Relaxed point defects in Ta4BTe8 (Pbam)

Each is one defect in a periodic cell, named by the atoms that it adds and removes. Nearby atoms may have rearranged, and its site needn't be the most stable one. Unless it was free, the lattice is the bulk crystal's, which may come from another functional.

One interstitial Co atom (B6CoTa24Te48, net moment 1.2 μB), relaxed in r2SCAN+rVV10 with the lattice free:
79
Lattice="0.0002 0.0001 10.8369 11.211 -0.0204 10.837 -0.0275 16.9019 21.6741" pbc="T T T"
Ta 1.823 1.238 3.643
Te 1 3.184 5.425
Ta 1.807 1.23 7.221
Te 7.75 0.06 9.034
Te 1 3.183 9.016
Te 4.283 2.892 10.631
Ta 1.827 1.233 10.795
Te 3.312 5.522 10.817
Te 7.788 0.122 12.627
Ta 10.401 1.192 12.632
Te 1.163 3.208 12.636
Te 8.864 2.86 14.518
Te 3.317 5.515 14.458
Te 4.286 2.886 14.648
Te 2.118 8.313 16.238
Te 7.748 0.052 16.251
Ta 10.358 1.147 16.275
Te 6.618 5.261 16.253
Ta 4.738 7.249 16.254
Te 1.294 11.337 17.863
Ta 3.753 9.701 18.039
Te 4.246 2.907 18.059
Te 8.88 2.873 18.059
Te 9.84 5.505 18.062
Te 3.271 5.553 18.057
Ta 7.408 7.208 18.06
B 5.577 8.453 18.053
Ta 10.361 1.145 19.843
Te 6.611 5.264 19.862
Ta 4.732 7.254 19.856
Te 2.113 8.348 19.861
Te 9.029 8.61 19.856
Ta 6.401 9.649 19.862
Te 4.5 11.64 19.867
Te 9.915 5.624 21.542
Te 8.863 2.861 21.593
Ta 7.412 7.208 21.659
B 5.578 8.441 21.67
Ta 3.755 9.686 21.689
Te 2.274 13.98 21.685
B -0.028 16.892 21.67
Te 1.308 11.348 21.871
Co 9.999 4.04 23.472
Te 6.65 5.241 23.474
Ta 4.754 7.23 23.479
Te 2.132 8.285 23.487
Te 9.065 8.557 23.473
Ta 6.431 9.628 23.481
Te 4.561 11.631 23.483
Ta 0.826 15.697 23.472
Te 6.913 13.977 25.172
Ta 7.419 7.204 25.288
B 5.59 8.434 25.283
Ta 3.769 9.683 25.278
Te 1.323 11.348 25.271
Te 7.878 11.351 25.271
Te 2.284 14.003 25.278
Te 9.914 5.615 25.408
Te 9.039 8.603 27.097
Ta 6.42 9.647 27.081
Te 4.554 11.647 27.072
Ta 0.812 15.687 27.089
Te 3.431 16.754 27.103
Te 7.854 11.364 28.899
Te 2.252 13.966 28.88
Te 6.893 13.975 28.959
Te 10.163 13.644 30.706
Ta 0.817 15.677 30.698
Te 3.432 16.744 30.682
Te 7.87 11.345 32.509
Te 6.918 13.974 32.547
Ta 9.38 15.6 32.507
Te 10.169 13.668 34.313
Te 3.435 16.812 34.313
Ta 9.371 15.613 36.106
B 11.178 16.877 36.114
Te 10.135 13.665 37.916
Ta 9.361 15.595 39.74
B 11.175 16.845 39.733
